Relaxed structures: LaPbSbO6

Hydrostatic pressure was applied to LaPbSbO6. The atoms and the lattice relaxed at each pressure.

LaPbSbO6 (P312), relaxed in BLYP (our DFT code):
{"group": "P312", "cell": {"a": 5.595, "c": 5.269}, "sites": [["La", "1f", "2/3", "1/3", 0.5], ["O", "6l", 0.0144, 0.3082, 0.2194], ["Pb", "1c", "1/3", "2/3", 0], ["Sb", "1a", 0, 0, 0]]}

LaPbSbO6 (P312), at 5 GPa, relaxed in r2SCAN (our DFT code):
{"group": "P312", "cell": {"a": 5.434, "c": 5.055}, "sites": [["La", "1f", "2/3", "1/3", 0.5], ["O", "6l", 0.0187, 0.3096, 0.2229], ["Pb", "1c", "1/3", "2/3", 0], ["Sb", "1a", 0, 0, 0]]}

LaPbSbO6 (P312), at 5 GPa, relaxed in PBEsol (VASP):
{"group": "P312", "cell": {"a": 5.434, "c": 5.017}, "sites": [["La", "1f", "2/3", "1/3", 0.5], ["O", "6l", 0.0171, 0.3102, 0.2264], ["Pb", "1c", "1/3", "2/3", 0], ["Sb", "1a", 0, 0, 0]]}

LaPbSbO6 (P312), at 5 GPa, relaxed in BLYP (our DFT code):
{"group": "P312", "cell": {"a": 5.545, "c": 5.13}, "sites": [["La", "1f", "2/3", "1/3", 0.5], ["O", "6l", 0.0158, 0.3089, 0.2238], ["Pb", "1c", "1/3", "2/3", 0], ["Sb", "1a", 0, 0, 0]]}

LaPbSbO6 (P312), at 10 GPa, relaxed in r2SCAN (our DFT code):
{"group": "P312", "cell": {"a": 5.407, "c": 4.936}, "sites": [["La", "1f", "2/3", "1/3", 0.5], ["O", "6l", 0.0204, 0.31, 0.2271], ["Pb", "1c", "1/3", "2/3", 0], ["Sb", "1a", 0, 0, 0]]}

LaPbSbO6 (P312), at 10 GPa, relaxed in PBEsol (VASP):
{"group": "P312", "cell": {"a": 5.408, "c": 4.894}, "sites": [["La", "1f", "2/3", "1/3", 0.5], ["O", "6l", 0.0191, 0.3107, 0.2309], ["Pb", "1c", "1/3", "2/3", 0], ["Sb", "1a", 0, 0, 0]]}

LaPbSbO6 (P312), at 10 GPa, relaxed in BLYP (our DFT code):
{"group": "P312", "cell": {"a": 5.508, "c": 5.003}, "sites": [["La", "1f", "2/3", "1/3", 0.5], ["O", "6l", 0.0175, 0.3094, 0.228], ["Pb", "1c", "1/3", "2/3", 0], ["Sb", "1a", 0, 0, 0]]}

LaPbSbO6 (P312), at 15 GPa, relaxed in r2SCAN (our DFT code):
{"group": "P312", "cell": {"a": 5.387, "c": 4.822}, "sites": [["La", "1f", "2/3", "1/3", 0.5], ["O", "6l", 0.0222, 0.3104, 0.2313], ["Pb", "1c", "1/3", "2/3", 0], ["Sb", "1a", 0, 0, 0]]}

LaPbSbO6 (P312), at 15 GPa, relaxed in PBEsol (VASP):
{"group": "P312", "cell": {"a": 5.391, "c": 4.774}, "sites": [["La", "1f", "2/3", "1/3", 0.5], ["O", "6l", 0.0211, 0.3111, 0.2353], ["Pb", "1c", "1/3", "2/3", 0], ["Sb", "1a", 0, 0, 0]]}

LaPbSbO6 (P312), at 15 GPa, relaxed in BLYP (our DFT code):
{"group": "P312", "cell": {"a": 5.481, "c": 4.884}, "sites": [["La", "1f", "2/3", "1/3", 0.5], ["O", "6l", 0.0193, 0.3098, 0.2321], ["Pb", "1c", "1/3", "2/3", 0], ["Sb", "1a", 0, 0, 0]]}

LaPbSbO6 (P312), at 20 GPa, relaxed in r2SCAN (our DFT code):
{"group": "P312", "cell": {"a": 5.373, "c": 4.712}, "sites": [["La", "1f", "2/3", "1/3", 0.5], ["O", "6l", 0.0239, 0.3107, 0.2353], ["Pb", "1c", "1/3", "2/3", 0], ["Sb", "1a", 0, 0, 0]]}

LaPbSbO6 (P312), at 20 GPa, relaxed in PBEsol (VASP):
{"group": "P312", "cell": {"a": 5.379, "c": 4.658}, "sites": [["La", "1f", "2/3", "1/3", 0.5], ["O", "6l", 0.023, 0.3115, 0.2396], ["Pb", "1c", "1/3", "2/3", 0], ["Sb", "1a", 0, 0, 0]]}

LaPbSbO6 (P312), at 20 GPa, relaxed in BLYP (our DFT code):
{"group": "P312", "cell": {"a": 5.46, "c": 4.771}, "sites": [["La", "1f", "2/3", "1/3", 0.5], ["O", "6l", 0.021, 0.3103, 0.236], ["Pb", "1c", "1/3", "2/3", 0], ["Sb", "1a", 0, 0, 0]]}
